Relaxed surfaces of Ca2LaGaFe2O8 (Pmc21)

Miller indices refer to the conventional cell with roughly a = 11.3 Å, b = 5.6 Å, c = 5.5 Å. A slab's termination, or an adsorbate's site, needn't be the most stable one. Unless it was free, the lattice is the bulk crystal's, which may come from another functional.

A (010) slab (8 Ca, 8 Fe, 4 Ga, 4 La and 32 O atoms), relaxed in r2SCAN:
56
Lattice="5.466 0 0 0 11.1908 0 0 0 26.592" pbc="T T F"
O 0.958 1.722 8.114
O 0.956 9.47 8.115
O 2.378 3.993 8.743
Ca 0.042 3.577 8.827
O 2.379 7.199 8.753
Ca 0.043 7.616 8.837
La 5.305 0.002 9.094
Fe 2.446 1.997 9.25
Fe 2.446 9.202 9.248
O 2.748 0.003 9.48
Ga 2.828 5.594 9.463
O 4.739 5.594 9.72
O 4.192 2.246 10.13
O 4.19 8.951 10.132
O 1.439 2.173 10.841
O 1.437 9.025 10.838
O 1.962 5.594 11.182
Ga 0.087 5.593 11.432
O 5.32 0.003 11.56
Fe 5.233 1.992 11.784
Fe 5.232 9.206 11.784
La 2.403 0.001 11.998
Ca 2.694 3.589 12.118
Ca 2.694 7.604 12.108
O 5.06 4.051 12.272
O 5.06 7.139 12.264
O 3.759 1.724 13.096
O 3.759 9.467 13.094
O 1.026 1.724 13.498
O 1.026 9.466 13.496
O 2.327 4.051 14.328
O 2.327 7.139 14.32
Ca 5.427 3.586 14.484
Ca 5.427 7.602 14.474
La 5.136 11.189 14.594
Fe 2.499 1.984 14.808
Fe 2.5 9.199 14.808
O 2.587 11.188 15.032
Ga 2.82 5.598 15.16
O 4.695 5.597 15.41
O 4.17 2.166 15.754
O 4.172 9.018 15.751
O 1.457 2.239 16.46
O 1.459 8.945 16.462
O 2.006 5.597 16.872
Ga 0.095 5.597 17.129
O 0.015 11.188 17.112
Fe 5.179 1.989 17.344
Fe 5.179 9.194 17.342
La 2.572 11.189 17.498
Ca 2.776 3.574 17.755
O 5.112 3.991 17.839
O 5.111 7.198 17.848
Ca 2.775 7.613 17.765
O 3.689 1.72 18.477
O 3.691 9.469 18.478

A (010) slab with OH added as an adsorbate (8 Ca, 8 Fe, 4 Ga, 1 H, 4 La and 33 O atoms, net moment 1 μB), relaxed in r2SCAN with the first 39 atoms held:
58
Lattice="5.466 0 0 0 11.1908 0 0 0 26.592" pbc="T T F"
O 0.958 1.722 6.864
O 0.956 9.47 6.865
O 2.378 3.993 7.493
O 2.379 7.199 7.503
Ca 0.042 3.577 7.577
Ca 0.043 7.616 7.587
La 5.305 0.002 7.844
Fe 2.446 1.997 8
Fe 2.446 9.202 7.998
O 2.748 0.003 8.23
Ga 2.828 5.594 8.213
O 4.739 5.594 8.47
O 4.192 2.246 8.88
O 4.19 8.951 8.882
O 1.439 2.173 9.591
O 1.437 9.025 9.588
O 1.962 5.594 9.932
Ga 0.087 5.593 10.182
O 5.32 0.003 10.31
Fe 5.233 1.992 10.534
Fe 5.232 9.206 10.534
La 2.403 0.001 10.748
Ca 2.694 3.589 10.868
Ca 2.694 7.604 10.858
O 5.06 4.051 11.022
O 5.06 7.139 11.014
O 3.759 1.724 11.846
O 3.759 9.467 11.844
O 1.026 1.724 12.248
O 1.026 9.466 12.246
O 2.327 4.051 13.078
O 2.327 7.139 13.07
Ca 5.427 3.586 13.234
Ca 5.427 7.602 13.224
La 5.136 11.189 13.344
Fe 2.499 1.984 13.558
Fe 2.5 9.199 13.558
O 2.587 11.188 13.782
Ga 2.82 5.598 13.91
O 4.7 5.586 14.128
O 4.183 2.116 14.444
O 4.205 9.092 14.471
O 1.449 2.301 15.285
O 1.448 8.991 15.293
O 1.978 5.593 15.562
Ga 0.117 5.524 15.824
O 0.04 0.205 15.86
Fe 5.227 2.019 16.056
Fe 5.156 8.972 16.09
La 2.633 11.134 16.212
O 5.108 3.889 16.491
O 5.054 7.1 16.554
Ca 2.764 3.761 16.851
Ca 2.719 7.366 16.956
O 3.841 1.754 17.149
O 3.741 9.422 17.216
O 2.56 5.524 18.245
H 2.751 5.496 19.184

A (010) slab with OH added as an adsorbate (8 Ca, 8 Fe, 4 Ga, 1 H, 4 La and 33 O atoms, net moment 1 μB), relaxed in r2SCAN with the first 39 atoms held:
58
Lattice="5.466 0 0 0 11.1908 0 0 0 26.592" pbc="T T F"
O 0.958 1.722 6.864
O 0.956 9.47 6.865
O 2.378 3.993 7.493
O 2.379 7.199 7.503
Ca 0.042 3.577 7.577
Ca 0.043 7.616 7.587
La 5.305 0.002 7.844
Fe 2.446 1.997 8
Fe 2.446 9.202 7.998
O 2.748 0.003 8.23
Ga 2.828 5.594 8.213
O 4.739 5.594 8.47
O 4.192 2.246 8.88
O 4.19 8.951 8.882
O 1.439 2.173 9.591
O 1.437 9.025 9.588
O 1.962 5.594 9.932
Ga 0.087 5.593 10.182
O 5.32 0.003 10.31
Fe 5.233 1.992 10.534
Fe 5.232 9.206 10.534
La 2.403 0.001 10.748
Ca 2.694 3.589 10.868
Ca 2.694 7.604 10.858
O 5.06 4.051 11.022
O 5.06 7.139 11.014
O 3.759 1.724 11.846
O 3.759 9.467 11.844
O 1.026 1.724 12.248
O 1.026 9.466 12.246
O 2.327 4.051 13.078
O 2.327 7.139 13.07
Ca 5.427 3.586 13.234
Ca 5.427 7.602 13.224
La 5.136 11.189 13.344
Fe 2.499 1.984 13.558
Fe 2.5 9.199 13.558
O 2.587 11.188 13.782
Ga 2.82 5.598 13.91
O 4.696 5.615 14.132
O 4.162 8.99 14.494
O 4.142 2.157 14.598
O 1.335 2.328 15.081
O 1.467 8.972 15.222
O 1.991 5.568 15.628
O 0 11.165 15.765
Ga 0.071 5.608 15.86
Fe 5.283 2.015 16.142
Fe 5.166 9.203 16.075
La 2.536 0.015 16.26
Ca 2.771 7.611 16.492
Ca 2.691 3.499 16.586
O 4.982 4.048 16.57
O 5.118 7.226 16.579
O 3.973 1.717 17.221
O 3.66 9.502 17.21
O 1.21 1.849 17.57
H 0.708 1.752 18.385

A (010) slab with OH added as an adsorbate (8 Ca, 8 Fe, 4 Ga, 1 H, 4 La and 33 O atoms, net moment 1 μB), relaxed in r2SCAN with the first 39 atoms held:
58
Lattice="5.466 0 0 0 11.1908 0 0 0 26.592" pbc="T T F"
O 0.958 1.722 6.864
O 0.956 9.47 6.865
O 2.378 3.993 7.493
O 2.379 7.199 7.503
Ca 0.042 3.577 7.577
Ca 0.043 7.616 7.587
La 5.305 0.002 7.844
Fe 2.446 1.997 8
Fe 2.446 9.202 7.998
O 2.748 0.003 8.23
Ga 2.828 5.594 8.213
O 4.739 5.594 8.47
O 4.192 2.246 8.88
O 4.19 8.951 8.882
O 1.439 2.173 9.591
O 1.437 9.025 9.588
O 1.962 5.594 9.932
Ga 0.087 5.593 10.182
O 5.32 0.003 10.31
Fe 5.233 1.992 10.534
Fe 5.232 9.206 10.534
La 2.403 0.001 10.748
Ca 2.694 3.589 10.868
Ca 2.694 7.604 10.858
O 5.06 4.051 11.022
O 5.06 7.139 11.014
O 3.759 1.724 11.846
O 3.759 9.467 11.844
O 1.026 1.724 12.248
O 1.026 9.466 12.246
O 2.327 4.051 13.078
O 2.327 7.139 13.07
Ca 5.427 3.586 13.234
Ca 5.427 7.602 13.224
La 5.136 11.189 13.344
Fe 2.499 1.984 13.558
Fe 2.5 9.199 13.558
O 2.587 11.188 13.782
Ga 2.82 5.598 13.91
O 4.629 5.604 14.328
O 4.168 2.203 14.518
O 4.144 8.953 14.509
O 1.416 2.047 15.183
O 1.398 9.092 15.178
O 1.792 5.623 15.447
O 5.327 11.049 15.898
Fe 5.141 2.13 16.139
Ga 5.387 5.632 16.077
Fe 5.2 9.175 16.103
La 2.622 0.046 16.211
Ca 2.506 7.506 16.538
Ca 2.465 3.707 16.587
O 0.167 3.882 16.722
O 0.151 7.441 16.673
O 3.778 9.33 17.143
O 3.624 1.818 17.197
O 3.683 5.63 17.314
H 4.157 5.593 18.15
